Relaxed crystal structures

Mg2CdZn2S5 (P1), relaxed in r2SCAN:
{"group": "P1", "cell": {"a": 6.419, "b": 6.875, "c": 10.476, "alpha": 70.79, "beta": 90.05, "gamma": 90.06}, "sites": [["Mg", "1a", 0, 0, 0], ["Zn", "1a", 0.001, 0.3965, 0.2143], ["Cd", "1a", 0.0003, 0.8045, 0.4071], ["Zn", "1a", 0.0006, 0.1983, 0.6054], ["Mg", "1a", -0.0004, 0.6033, 0.8096], ["Cd", "1a", 0.5001, 0.3327, 0.0122], ["Mg", "1a", 0.5003, 0.732, 0.2048], ["Zn", "1a", 0.5, 0.1363, 0.4135], ["Mg", "1a", 0.5001, 0.5308, 0.6062], ["Zn", "1a", 0.5013, 0.9394, 0.798], ["S", "1a", 0.3803, -0.0107, -0.0038], ["S", "1a", 0.3657, 0.3914, 0.224], ["S", "1a", 0.397, 0.8139, 0.4052], ["S", "1a", 0.3678, 0.1944, 0.6067], ["S", "1a", 0.3798, 0.6166, 0.8016], ["S", "1a", 0.8967, 0.3319, 0.0174], ["S", "1a", 0.88, 0.724, 0.199], ["S", "1a", 0.8668, 0.1513, 0.4092], ["S", "1a", 0.8804, 0.5146, 0.6148], ["S", "1a", 0.8671, 0.9428, 0.7961]]}
